Relaxed surfaces of PdAgMg2 (Fm-3m)

Miller indices refer to the conventional cell with roughly a = 6.4 Å. A slab's termination, or an adsorbate's site, needn't be the most stable one. Unless it was free, the lattice is the bulk crystal's, which may come from another functional.

A (110) slab (4 Ag, 8 Mg and 4 Pd atoms), relaxed in RPBE:
16
Lattice="4.6651 0 0 0 6.5974 0 0 0 21.3977" pbc="T T F"
Mg 2.333 1.6 7.161
Ag 0 3.299 7.22
Mg 2.333 4.998 7.161
Pd 0 0 7.414
Ag 2.333 0 9.525
Pd 2.333 3.299 9.503
Mg 0 1.657 9.565
Mg 0 4.94 9.565
Mg 2.333 1.642 11.833
Mg 2.333 4.956 11.833
Pd 0 0 11.894
Ag 0 3.299 11.873
Pd 2.333 3.299 13.984
Ag 2.333 0 14.178
Mg 0 1.699 14.236
Mg 0 4.899 14.236

A (110) slab with H added as an adsorbate (8 Ag, 1 H, 16 Mg and 8 Pd atoms), relaxed in RPBE with the first 16 atoms held:
33
Lattice="4.6651 6.5974 0 -4.6651 6.5974 0 0 0 21.3977" pbc="T T F"
Mg -2.333 4.998 5.911
Mg 2.333 4.998 5.911
Mg -2.333 8.197 5.911
Mg 2.333 8.197 5.911
Ag 0 3.299 5.97
Ag 0 9.896 5.97
Pd 0 0 6.164
Pd 0 6.597 6.164
Mg 0 1.657 8.315
Pd -2.333 3.299 8.253
Pd 2.333 3.299 8.253
Mg 0 4.94 8.315
Ag -2.333 6.597 8.275
Ag 2.333 6.597 8.275
Mg 0 8.254 8.315
Mg 0 11.538 8.315
Ag -0.02 3.299 10.58
Mg -2.352 4.932 10.559
Mg 2.33 4.967 10.585
Mg -2.335 8.227 10.585
Mg 2.313 8.263 10.559
Ag -0.071 9.896 10.65
Pd 0.015 0.036 10.669
Pd 0.015 6.562 10.669
Pd -2.33 3.299 12.732
Pd -2.278 9.896 12.779
Ag -2.282 6.5 12.898
Ag 2.383 6.695 12.898
Mg 0.066 1.723 12.989
Mg 0.066 4.875 12.989
Mg 0.014 8.282 12.965
Mg 0.014 11.511 12.965
H 1.107 3.299 13.944

A (110) slab with H added as an adsorbate (8 Ag, 1 H, 16 Mg and 8 Pd atoms), relaxed in RPBE with the first 16 atoms held:
33
Lattice="4.6651 6.5974 0 -4.6651 6.5974 0 0 0 21.3977" pbc="T T F"
Mg -2.333 4.998 5.911
Mg 2.333 4.998 5.911
Mg -2.333 8.197 5.911
Mg 2.333 8.197 5.911
Ag 0 3.299 5.97
Ag 0 9.896 5.97
Pd 0 0 6.164
Pd 0 6.597 6.164
Mg 0 1.657 8.315
Pd -2.333 3.299 8.253
Pd 2.333 3.299 8.253
Mg 0 4.94 8.315
Ag -2.333 6.597 8.275
Ag 2.333 6.597 8.275
Mg 0 8.254 8.315
Mg 0 11.538 8.315
Pd 0.01 0.028 10.631
Ag 0.009 3.285 10.607
Mg -2.333 4.954 10.579
Mg 2.333 4.965 10.589
Pd -0.01 6.626 10.631
Mg -2.333 8.236 10.562
Mg 2.333 8.245 10.59
Ag -0.009 9.882 10.607
Pd -2.333 3.32 12.74
Pd -2.333 9.834 12.779
Mg 0.021 4.898 12.936
Ag -2.333 6.525 12.935
Ag 2.333 6.607 12.929
Mg -0.021 11.496 12.936
Mg -0.007 1.696 12.971
Mg 0.007 8.294 12.971
H -2.333 8.363 13.73
